Relaxed point defects in Mo9Ti8Al47 (Pmmm)

Each is one defect in a periodic cell, named by the atoms that it adds and removes. Nearby atoms may have rearranged, and its site needn't be the most stable one. Unless it was free, the lattice is the bulk crystal's, which may come from another functional.

One Mo vacancy (Al47Mo8Ti8, net moment 0.7 μB), relaxed in r2SCAN:
63
Lattice="0 0 -8.3972 0 -10.7483 -8.3972 -10.7685 0 -8.3972" pbc="T T T"
Al -6.733 -9.405 -18.895
Al -9.422 -6.725 -18.891
Al -6.73 -6.719 -18.891
Al -9.432 -9.429 -18.839
Al -8.091 -8.088 -16.794
Ti -5.384 -8.051 -16.794
Al -2.678 -8.088 -16.794
Mo -8.076 -5.374 -16.794
Al -9.432 -9.429 -14.75
Al -6.733 -9.405 -14.694
Al -4.036 -9.405 -14.694
Al -1.337 -9.429 -14.75
Al -9.422 -6.725 -14.698
Al -6.73 -6.719 -14.698
Al -4.039 -6.719 -14.698
Al -1.347 -6.725 -14.698
Al -9.422 -4.023 -14.698
Al -6.73 -4.029 -14.698
Al -9.432 -1.32 -14.75
Al -6.733 -1.343 -14.694
Mo -8.074 -8.057 -12.596
Al -5.384 -8.063 -12.596
Mo -2.695 -8.057 -12.596
Al 0 -8.08 -12.596
Al -8.078 -5.374 -12.596
Ti -5.384 -5.374 -12.596
Al -2.69 -5.374 -12.596
Mo -8.074 -2.692 -12.596
Al -5.384 -2.685 -12.596
Mo -2.695 -2.692 -12.596
Al -8.088 0 -12.596
Al -4.036 -9.405 -10.498
Al -4.039 -6.719 -10.494
Al -1.347 -6.725 -10.494
Al -9.422 -4.023 -10.494
Al -6.73 -4.029 -10.494
Al -4.039 -4.029 -10.494
Al -1.347 -4.023 -10.494
Al -6.733 -1.343 -10.498
Al -4.036 -1.343 -10.498
Al -1.337 -9.429 -10.442
Al -9.432 -1.32 -10.442
Al -1.337 -1.32 -10.442
Ti 0 -8.037 -8.397
Al -5.384 -5.374 -8.397
Mo -2.693 -5.374 -8.397
Al 0 -5.374 -8.397
Al -8.091 -2.66 -8.397
Ti -5.384 -2.697 -8.397
Al -2.678 -2.66 -8.397
Ti 0 -2.711 -8.397
Mo -7.994 0 -8.397
Al -5.384 0 -8.397
Mo -2.775 0 -8.397
Al -1.337 -1.32 -6.353
Al -4.039 -4.029 -6.301
Al -1.347 -4.023 -6.301
Al -4.036 -1.343 -6.297
Ti 0 -5.374 -4.199
Al 0 -2.669 -4.199
Ti -5.384 0 -4.199
Al -2.68 0 -4.199
Ti 0 0 -4.199
